Relaxed point defects in Bi2SnSe4 (R-3m)

Each is one defect in a periodic cell, named by the atoms that it adds and removes. Nearby atoms may have rearranged, and its site needn't be the most stable one. Unless it was free, the lattice is the bulk crystal's, which may come from another functional.

Cr in place of one Sn atom (Bi14CrSe28Sn6, charge +4, atomic moments summing to 2 μB), relaxed in r2SCAN+rVV10:
49
Lattice="-10.419 3.6093 0 -2.0838 10.8278 0 0 -4.8124 -13.233" pbc="T T T"
Sn -6.301 -1.167 -13.219
Sn -2.065 -1.231 -13.219
Se -2.122 3.828 -11.778
Se -8.616 -0.137 -11.725
Se -3.987 7.034 -11.746
Se -8.289 7.243 -11.587
Se -4.164 0.096 -11.522
Se -10.361 3.609 -11.545
Se -6.203 3.591 -11.509
Bi -4.131 4.834 -9.581
Bi -2.058 1.147 -9.527
Bi -10.38 1.187 -9.52
Bi -6.192 1.202 -9.53
Bi -8.329 4.799 -9.532
Bi -10.416 8.372 -9.546
Bi -6.261 8.39 -9.542
Se -2.089 -1.153 -7.998
Se -8.333 2.429 -7.997
Se -4.167 2.383 -8.027
Se -10.383 6.017 -7.978
Se -6.191 6.041 -8
Se -2.019 6.01 -7.985
Se -8.295 9.554 -8.038
Se -6.305 3.578 -5.25
Se -2.09 3.594 -5.279
Se -4.203 0.067 -5.207
Se -10.47 3.608 -5.248
Se -4.162 7.219 -5.244
Se -8.326 7.253 -5.218
Se -10.42 10.766 -5.216
Bi -6.22 1.227 -3.684
Bi -2.085 1.261 -3.697
Bi -8.372 4.795 -3.676
Bi -4.18 4.826 -3.737
Bi -6.293 8.424 -3.714
Bi -2.101 8.434 -3.7
Bi -10.441 8.459 -3.71
Se -6.238 6.046 -1.755
Se -4.204 2.355 -1.672
Se -2.132 6.042 -1.698
Se -8.346 9.568 -1.714
Se -8.529 2.559 -1.5
Se -10.383 5.761 -1.484
Se -3.92 9.723 -1.487
Sn -8.339 7.159 0.001
Sn -4.17 7.243 -0.008
Sn -6.209 10.805 -0.017
Cr -2.092 10.801 -0.007
Sn -10.427 10.85 -0.032

Cr in place of one Sn atom (Bi14CrSe28Sn6, charge +2, atomic moments summing to 2 μB), relaxed in r2SCAN+rVV10:
49
Lattice="-10.419 3.6093 0 -2.0838 10.8278 0 0 -4.8124 -13.233" pbc="T T T"
Se -8.569 -0.134 -11.71
Se -2.09 3.857 -11.73
Se -3.948 7.048 -11.71
Se -4.174 0.018 -11.482
Se -10.415 3.605 -11.502
Se -6.253 3.612 -11.471
Se -8.296 7.222 -11.495
Bi -4.15 4.839 -9.586
Bi -10.447 8.389 -9.571
Bi -6.294 8.423 -9.559
Bi -2.064 1.145 -9.513
Bi -10.39 1.197 -9.544
Bi -6.203 1.22 -9.533
Bi -8.327 4.809 -9.523
Se -2.06 -1.163 -7.992
Se -8.321 2.391 -7.986
Se -4.187 2.388 -8.006
Se -10.419 6.03 -7.978
Se -6.205 6.036 -7.999
Se -2.055 6.016 -7.993
Se -8.304 9.578 -8.034
Se -2.078 3.591 -5.26
Se -4.176 7.224 -5.255
Se -4.194 0.038 -5.207
Se -10.439 3.601 -5.246
Se -6.289 3.584 -5.243
Se -8.316 7.233 -5.232
Se -10.433 10.783 -5.243
Bi -6.202 1.197 -3.686
Bi -2.051 1.231 -3.673
Bi -8.348 4.781 -3.657
Bi -4.174 4.812 -3.722
Bi -6.293 8.396 -3.712
Bi -2.102 8.419 -3.698
Bi -10.435 8.47 -3.723
Se -6.245 6.007 -1.774
Se -8.32 9.604 -1.762
Se -4.194 2.39 -1.746
Se -2.082 6.019 -1.737
Se -8.551 2.57 -1.542
Se -10.407 5.773 -1.527
Se -3.933 9.757 -1.534
Sn -6.292 3.624 0
Sn -2.063 3.579 -0.003
Sn -8.342 7.189 -0.012
Sn -4.158 7.242 0.001
Sn -6.205 10.809 -0.014
Cr -2.084 10.821 -0.005
Sn -10.434 10.856 -0.012

Cr in place of one Sn atom (Bi14CrSe28Sn6, atomic moments summing to 3.4 μB), relaxed in r2SCAN+rVV10:
49
Lattice="-10.419 3.6093 0 -2.0838 10.8278 0 0 -4.8124 -13.233" pbc="T T T"
Sn -6.294 -1.198 -13.212
Sn -8.352 2.369 -13.228
Se -2.082 3.831 -11.656
Se -3.946 7.082 -11.685
Se -8.386 -0.027 -11.542
Se -4.154 0 -11.48
Se -10.418 3.609 -11.474
Se -6.246 3.604 -11.475
Se -8.319 7.208 -11.477
Bi -10.383 1.197 -9.563
Bi -6.248 1.204 -9.592
Bi -4.151 4.821 -9.577
Bi -10.435 8.415 -9.579
Bi -6.276 8.437 -9.559
Bi -2.085 1.18 -9.526
Bi -8.324 4.817 -9.529
Se -2.061 -1.157 -8.005
Se -8.309 2.39 -7.987
Se -4.166 2.419 -8.013
Se -10.406 6.037 -7.995
Se -6.217 6.042 -7.996
Se -2.061 6.016 -7.995
Se -8.276 9.591 -8.025
Se -4.188 7.23 -5.256
Se -4.221 0.029 -5.218
Se -10.436 3.604 -5.249
Se -6.28 3.577 -5.248
Se -2.091 3.583 -5.247
Se -8.331 7.201 -5.231
Se -10.435 10.776 -5.239
Bi -6.22 1.182 -3.684
Bi -2.062 1.205 -3.663
Bi -8.346 4.799 -3.667
Bi -4.175 4.803 -3.713
Bi -10.412 8.44 -3.717
Bi -6.249 8.415 -3.651
Bi -2.114 8.423 -3.681
Se -4.177 2.411 -1.766
Se -6.251 6.016 -1.768
Se -2.079 6.01 -1.769
Se -8.344 9.62 -1.762
Se -4.112 9.645 -1.702
Se -8.551 2.537 -1.558
Se -10.415 5.786 -1.586
Sn -2.043 3.562 -0.003
Sn -4.145 7.249 -0.014
Sn -6.203 10.817 -0.031
Sn -10.454 10.87 -0.007
Cr -12.501 14.432 -0.005

Cr in place of one Sn atom (Bi14CrSe28Sn6, charge +1, atomic moments summing to 2.7 μB), relaxed in r2SCAN+rVV10:
49
Lattice="-10.419 3.6093 0 -2.0838 10.8278 0 0 -4.8124 -13.233" pbc="T T T"
Sn -6.285 -1.201 -13.225
Sn -4.143 2.431 -13.23
Se -8.555 -0.121 -11.69
Se -2.078 3.872 -11.703
Se -3.94 7.066 -11.694
Se -4.158 0.004 -11.474
Se -10.422 3.617 -11.477
Se -6.251 3.602 -11.474
Se -8.321 7.208 -11.474
Bi -10.39 1.191 -9.567
Bi -4.156 4.839 -9.587
Bi -10.444 8.404 -9.579
Bi -6.298 8.436 -9.567
Bi -2.073 1.144 -9.519
Bi -6.204 1.237 -9.549
Bi -8.324 4.818 -9.534
Se -2.063 -1.163 -8.001
Se -8.314 2.382 -7.999
Se -4.193 2.4 -8.004
Se -10.415 6.035 -7.993
Se -6.212 6.045 -8.005
Se -2.068 6.017 -7.999
Se -8.292 9.594 -8.036
Se -2.083 3.584 -5.251
Se -4.206 0.026 -5.208
Se -10.428 3.602 -5.247
Se -6.286 3.575 -5.24
Se -8.303 7.219 -5.24
Se -4.183 7.237 -5.245
Se -10.434 10.782 -5.243
Bi -6.201 1.184 -3.676
Bi -2.052 1.215 -3.664
Bi -8.342 4.781 -3.655
Bi -4.174 4.801 -3.709
Bi -6.293 8.383 -3.693
Bi -2.106 8.429 -3.676
Bi -10.423 8.473 -3.723
Se -4.175 2.41 -1.768
Se -6.247 6.016 -1.768
Se -2.074 6.003 -1.765
Se -8.339 9.615 -1.768
Se -3.943 9.74 -1.553
Se -8.556 2.553 -1.548
Se -10.419 5.751 -1.542
Sn -2.055 3.58 -0.001
Sn -8.354 7.189 -0.011
Sn -6.211 10.821 -0.017
Sn -10.442 10.852 -0.009
Cr -12.501 14.433 -0.005

Cr in place of one Sn atom (Bi14CrSe28Sn6, charge +3, atomic moments summing to 2.7 μB), relaxed in r2SCAN+rVV10:
49
Lattice="-10.419 3.6093 0 -2.0838 10.8278 0 0 -4.8124 -13.233" pbc="T T T"
Sn -6.302 -1.191 -13.229
Sn -2.068 -1.225 -13.217
Se -2.132 3.841 -11.761
Se -8.602 -0.132 -11.722
Se -3.96 7.042 -11.705
Se -4.168 0.075 -11.52
Se -10.346 3.57 -11.532
Se -6.246 3.594 -11.475
Se -8.273 7.238 -11.539
Bi -4.126 4.845 -9.594
Bi -6.273 8.402 -9.559
Bi -2.06 1.142 -9.522
Bi -10.377 1.205 -9.54
Bi -6.2 1.199 -9.535
Bi -8.32 4.808 -9.518
Bi -10.422 8.355 -9.548
Se -2.07 -1.157 -8
Se -8.311 2.417 -7.99
Se -4.166 2.361 -8.033
Se -10.416 6.015 -7.963
Se -6.188 6.049 -7.998
Se -2.02 6.014 -7.999
Se -8.308 9.548 -8.042
Se -2.082 3.607 -5.279
Se -4.186 7.2 -5.252
Se -4.186 0.07 -5.199
Se -10.478 3.605 -5.245
Se -6.307 3.571 -5.245
Se -8.331 7.258 -5.211
Se -10.425 10.778 -5.242
Bi -6.223 1.218 -3.686
Bi -2.075 1.264 -3.694
Bi -8.371 4.773 -3.65
Bi -4.176 4.811 -3.724
Bi -6.298 8.417 -3.706
Bi -2.119 8.416 -3.702
Bi -10.437 8.478 -3.72
Se -6.254 6.025 -1.768
Se -4.221 2.377 -1.702
Se -2.15 6.05 -1.712
Se -8.329 9.542 -1.721
Se -8.54 2.575 -1.541
Se -10.363 5.782 -1.483
Se -3.9 9.754 -1.525
Cr -10.417 3.608 -0.008
Sn -8.328 7.166 -0.001
Sn -4.17 7.266 -0.008
Sn -10.43 10.846 -0.027
Sn -6.195 10.808 -0.014

Cr in place of one Sn atom (Bi14CrSe28Sn6, charge +1, atomic moments summing to 2.7 μB), relaxed in HSE06:
49
Lattice="-10.419 3.6093 0 -2.0838 10.8278 0 0 -4.8124 -13.233" pbc="T T T"
Sn -6.293 -1.202 -13.226
Sn -4.137 2.437 -13.23
Se -8.557 -0.12 -11.684
Se -2.078 3.875 -11.699
Se -3.938 7.064 -11.691
Se -4.158 0.002 -11.474
Se -10.424 3.617 -11.474
Se -6.251 3.602 -11.475
Se -8.319 7.21 -11.47
Bi -10.386 1.188 -9.585
Bi -6.202 1.243 -9.564
Bi -4.156 4.842 -9.604
Bi -10.451 8.401 -9.596
Bi -6.3 8.439 -9.579
Bi -2.074 1.144 -9.537
Bi -8.325 4.821 -9.55
Se -2.054 -1.16 -8.057
Se -8.316 2.387 -8.056
Se -4.193 2.401 -8.059
Se -6.212 6.045 -8.062
Se -2.068 6.018 -8.052
Se -8.296 9.594 -8.095
Se -10.414 6.036 -8.049
Se -10.429 3.601 -5.189
Se -6.285 3.575 -5.179
Se -2.083 3.583 -5.193
Se -8.305 7.219 -5.182
Se -4.181 7.232 -5.186
Se -10.442 10.78 -5.184
Se -4.202 0.024 -5.147
Bi -6.197 1.181 -3.664
Bi -4.172 4.799 -3.694
Bi -6.295 8.376 -3.68
Bi -2.111 8.43 -3.659
Bi -10.425 8.474 -3.705
Bi -2.047 1.219 -3.648
Bi -8.341 4.778 -3.639
Se -4.177 2.41 -1.773
Se -6.245 6.016 -1.769
Se -2.072 6.002 -1.769
Se -8.339 9.618 -1.77
Se -8.561 2.556 -1.552
Se -3.938 9.74 -1.559
Se -10.42 5.744 -1.546
Sn -2.05 3.573 -0.002
Sn -8.36 7.182 -0.014
Sn -6.203 10.822 -0.019
Sn -10.447 10.858 -0.01
Cr -12.501 14.434 -0.003

Cr in place of one Sn atom (Bi14CrSe28Sn6, atomic moments summing to 3.4 μB), relaxed in HSE06:
49
Lattice="-10.419 3.6093 0 -2.0838 10.8278 0 0 -4.8124 -13.233" pbc="T T T"
Sn -6.298 -1.199 -13.21
Sn -8.356 2.366 -13.226
Se -3.957 7.091 -11.674
Se -2.079 3.825 -11.649
Se -8.352 -0.006 -11.51
Se -4.155 0.002 -11.478
Se -10.417 3.608 -11.474
Se -6.245 3.605 -11.474
Se -8.32 7.21 -11.476
Bi -10.376 1.2 -9.582
Bi -6.234 1.216 -9.598
Bi -4.149 4.825 -9.594
Bi -10.436 8.414 -9.599
Bi -6.283 8.443 -9.574
Bi -2.084 1.174 -9.54
Bi -8.326 4.82 -9.547
Se -2.057 -1.156 -8.06
Se -4.156 2.426 -8.062
Se -10.407 6.038 -8.051
Se -6.218 6.044 -8.053
Se -2.059 6.019 -8.052
Se -8.281 9.593 -8.082
Se -8.308 2.398 -8.04
Se -4.215 0.027 -5.161
Se -10.438 3.6 -5.191
Se -6.279 3.576 -5.19
Se -2.09 3.581 -5.191
Se -8.341 7.193 -5.181
Se -4.189 7.221 -5.203
Se -10.44 10.775 -5.184
Bi -6.214 1.177 -3.669
Bi -4.172 4.8 -3.695
Bi -10.413 8.446 -3.704
Bi -2.121 8.419 -3.662
Bi -2.06 1.205 -3.645
Bi -8.349 4.794 -3.649
Bi -6.262 8.403 -3.646
Se -4.177 2.41 -1.768
Se -6.253 6.015 -1.769
Se -2.08 6.012 -1.769
Se -8.342 9.617 -1.766
Se -4.144 9.626 -1.733
Se -8.542 2.529 -1.567
Se -10.418 5.792 -1.593
Sn -2.039 3.557 -0.001
Sn -4.141 7.253 -0.018
Sn -6.2 10.818 -0.033
Cr -2.082 10.824 -0.004
Sn -10.457 10.875 -0.01

Cr in place of one Sn atom (Bi14CrSe28Sn6, charge +4, atomic moments summing to 2 μB), relaxed in HSE06:
49
Lattice="-10.419 3.6093 0 -2.0838 10.8278 0 0 -4.8124 -13.233" pbc="T T T"
Sn -4.153 2.477 -13.232
Se -2.202 3.793 -11.807
Se -4.022 7.031 -11.755
Se -8.633 -0.171 -11.699
Se -4.157 0.269 -11.66
Se -6.12 3.605 -11.636
Se -8.196 7.166 -11.569
Se -10.393 3.605 -11.48
Bi -10.348 1.207 -9.566
Bi -6.188 1.249 -9.592
Bi -8.369 4.833 -9.58
Bi -4.127 4.842 -9.625
Bi -10.41 8.408 -9.556
Bi -2.072 1.151 -9.548
Bi -6.234 8.388 -9.539
Se -8.31 2.423 -8.081
Se -4.199 2.4 -8.088
Se -10.363 6.014 -8.054
Se -2.001 5.985 -8.064
Se -6.195 6.097 -8.074
Se -8.306 9.602 -8.136
Se -2.054 -1.143 -8.05
Se -4.213 0.048 -5.174
Se -10.397 3.582 -5.189
Se -6.298 3.58 -5.15
Se -2.037 3.588 -5.194
Se -4.196 7.197 -5.199
Se -8.363 7.262 -5.101
Se -10.452 10.731 -5.129
Bi -2.09 1.26 -3.721
Bi -4.204 4.85 -3.712
Bi -10.404 8.436 -3.663
Bi -6.297 8.427 -3.656
Bi -2.108 8.388 -3.66
Bi -6.193 1.19 -3.643
Bi -8.409 4.713 -3.621
Se -4.164 2.287 -1.686
Se -8.261 9.623 -1.683
Se -8.589 2.555 -1.551
Se -6.08 6.123 -1.644
Se -2.235 6.123 -1.607
Se -10.429 5.704 -1.517
Se -4.002 9.634 -1.431
Sn -6.33 3.593 -0.005
Sn -2.046 3.574 -0.006
Sn -8.406 7.122 -0.001
Sn -10.413 10.848 -0.018
Cr -2.129 10.794 -0.006
Sn -6.213 10.85 -0.012

Cr in place of one Sn atom (Bi14CrSe28Sn6, charge +2, atomic moments summing to 2 μB), relaxed in HSE06:
49
Lattice="-10.419 3.6093 0 -2.0838 10.8278 0 0 -4.8124 -13.233" pbc="T T T"
Sn -6.299 -1.189 -13.228
Sn -2.058 -1.235 -13.229
Sn -4.156 2.436 -13.23
Se -8.576 -0.129 -11.707
Se -2.095 3.857 -11.73
Se -3.951 7.044 -11.704
Se -4.173 0.025 -11.485
Se -10.405 3.602 -11.499
Se -6.251 3.611 -11.47
Se -8.289 7.225 -11.498
Bi -10.385 1.199 -9.562
Bi -6.199 1.221 -9.551
Bi -4.151 4.841 -9.604
Bi -10.445 8.384 -9.59
Bi -6.295 8.43 -9.575
Bi -2.066 1.141 -9.533
Bi -8.325 4.812 -9.539
Se -4.184 2.384 -8.068
Se -6.203 6.045 -8.061
Se -2.047 6.016 -8.053
Se -8.308 9.572 -8.094
Se -2.055 -1.159 -8.049
Se -8.321 2.401 -8.047
Se -10.419 6.031 -8.039
Se -4.188 0.047 -5.153
Se -10.448 3.599 -5.197
Se -6.292 3.576 -5.188
Se -2.076 3.591 -5.206
Se -8.316 7.236 -5.177
Se -4.176 7.216 -5.2
Se -10.442 10.779 -5.194
Bi -6.202 1.19 -3.669
Bi -2.05 1.235 -3.654
Bi -4.176 4.808 -3.706
Bi -6.298 8.398 -3.693
Bi -2.108 8.422 -3.68
Bi -10.43 8.474 -3.703
Bi -8.351 4.776 -3.639
Se -6.248 6.009 -1.771
Se -8.32 9.598 -1.755
Se -4.199 2.385 -1.739
Se -2.091 6.022 -1.737
Se -8.552 2.574 -1.541
Se -10.401 5.769 -1.52
Se -3.925 9.751 -1.533
Sn -8.345 7.184 -0.009
Sn -6.197 10.807 -0.015
Cr -2.085 10.823 -0.002
Sn -10.437 10.857 -0.014

Cr in place of one Sn atom (Bi14CrSe28Sn6, charge +3, atomic moments summing to 2.7 μB), relaxed in HSE06:
49
Lattice="-10.419 3.6093 0 -2.0838 10.8278 0 0 -4.8124 -13.233" pbc="T T T"
Sn -2.076 -1.236 -13.214
Se -2.172 3.846 -11.794
Se -8.601 -0.097 -11.726
Se -3.946 7.054 -11.68
Se -4.138 0.136 -11.571
Se -10.286 3.547 -11.582
Se -6.253 3.559 -11.511
Se -8.301 7.234 -11.504
Bi -10.358 1.189 -9.586
Bi -6.19 1.218 -9.603
Bi -8.332 4.809 -9.556
Bi -4.108 4.875 -9.63
Bi -6.281 8.403 -9.578
Bi -2.076 1.14 -9.548
Bi -10.406 8.354 -9.519
Se -2.062 -1.147 -8.071
Se -8.288 2.415 -8.07
Se -4.155 2.355 -8.117
Se -6.191 6.069 -8.073
Se -8.309 9.561 -8.099
Se -10.409 6.008 -8.01
Se -2.038 6.021 -8.038
Se -6.306 3.548 -5.169
Se -10.461 3.599 -5.205
Se -2.09 3.612 -5.233
Se -4.21 7.204 -5.174
Se -10.436 10.768 -5.171
Se -4.187 0.059 -5.142
Se -8.341 7.264 -5.13
Bi -6.217 1.217 -3.663
Bi -2.091 1.264 -3.723
Bi -4.165 4.811 -3.688
Bi -2.14 8.431 -3.657
Bi -10.423 8.479 -3.696
Bi -8.389 4.746 -3.612
Bi -6.309 8.4 -3.641
Se -4.197 2.387 -1.74
Se -6.252 6.059 -1.732
Se -2.206 6.068 -1.666
Se -8.359 9.475 -1.668
Se -8.549 2.565 -1.562
Se -3.893 9.723 -1.518
Se -10.321 5.778 -1.446
Cr -10.415 3.607 -0.004
Sn -6.289 3.587 -0.006
Sn -8.329 7.135 0.001
Sn -4.165 7.296 -0.012
Sn -6.206 10.845 -0.006
Sn -10.422 10.857 -0.029
